Relaxed structures: Sr4FePtO8

In Sr4FePtO8, a fraction x of the Sr atoms was replaced by Ca. Every composition used one cell of 14 atoms with 4 of these sites, and the atoms and the lattice relaxed.

Sr4FePtO8 (Cmmm), spin-polarized, relaxed in PBEsol (VASP):
{"group": "Cmmm", "cell": {"a": 5.491, "b": 12.37, "c": 5.499}, "sites": [["Fe", "2a", 0, 0, 0], ["O", "4i", 0, 0.1554, 0], ["O", "4j", 0, 0.3355, 0.5], ["O", "8o", 0.2454, 0, 0.2433], ["Pt", "2c", 0, 0.5, 0.5], ["Sr", "4i", 0, 0.3561, 0], ["Sr", "4j", 0, 0.1425, 0.5]]}

Sr3CaFePtO8 (Amm2), spin-polarized, unstable to distortion according to a learned potential, relaxed in PBEsol (VASP):
{"group": "Amm2", "cell": {"a": 5.491, "b": 5.438, "c": 12.251}, "sites": [["Ca", "2a", 0, 0, 0.3596], ["Fe", "2a", 0, 0, 0.0003], ["O", "2a", 0, 0, 0.1609], ["O", "2a", 0, 0, 0.8443], ["O", "2b", 0.5, 0, 0.3348], ["O", "2b", 0.5, 0, 0.6647], ["O", "8f", 0.2389, 0.2492, 0.9974], ["Pt", "2b", 0.5, 0, 0.4996], ["Sr", "2a", 0, 0, 0.6458], ["Sr", "2b", 0.5, 0, 0.1435], ["Sr", "2b", 0.5, 0, 0.8568]]}

Sr2Ca2FePtO8 (Amm2), spin-polarized, unstable to distortion according to a learned potential, relaxed in PBEsol (VASP):
{"group": "Amm2", "cell": {"a": 5.449, "b": 5.44, "c": 12.059}, "sites": [["Ca", "2a", 0, 0, 0.6437], ["Ca", "2b", 0.5, 0, 0.8582], ["Fe", "2a", 0, 0, 0.9984], ["O", "2a", 0, 0, 0.1553], ["O", "2a", 0, 0, 0.8366], ["O", "2b", 0.5, 0, 0.337], ["O", "2b", 0.5, 0, 0.6725], ["O", "8f", 0.2434, 0.2447, 0.9993], ["Pt", "2b", 0.5, 0, 0.503], ["Sr", "2a", 0, 0, 0.354], ["Sr", "2b", 0.5, 0, 0.1442]]}

SrCa3FePtO8 (Amm2), spin-polarized, unstable to distortion according to a learned potential, relaxed in PBEsol (VASP):
{"group": "Amm2", "cell": {"a": 5.442, "b": 5.381, "c": 11.928}, "sites": [["Ca", "2a", 0, 0, 0.3561], ["Ca", "2a", 0, 0, 0.6454], ["Ca", "2b", 0.5, 0, 0.8576], ["Fe", "2a", 0, 0, 0.9989], ["O", "2a", 0, 0, 0.1615], ["O", "2a", 0, 0, 0.8364], ["O", "2b", 0.5, 0, 0.3363], ["O", "2b", 0.5, 0, 0.673], ["O", "8f", 0.239, 0.2484, 0.9968], ["Pt", "2b", 0.5, 0, 0.5028], ["Sr", "2b", 0.5, 0, 0.1448]]}

Ca4FePtO8 (Cmmm), spin-polarized, unstable to distortion according to a learned potential, relaxed in PBEsol (VASP):
{"group": "Cmmm", "cell": {"a": 5.391, "b": 11.724, "c": 5.396}, "sites": [["Ca", "4i", 0, 0.3547, 0], ["Ca", "4j", 0, 0.143, 0.5], ["Fe", "2a", 0, 0, 0], ["O", "4i", 0, 0.1631, 0], ["O", "4j", 0, 0.3287, 0.5], ["O", "8o", 0.2443, 0, 0.2432], ["Pt", "2c", 0, 0.5, 0.5]]}
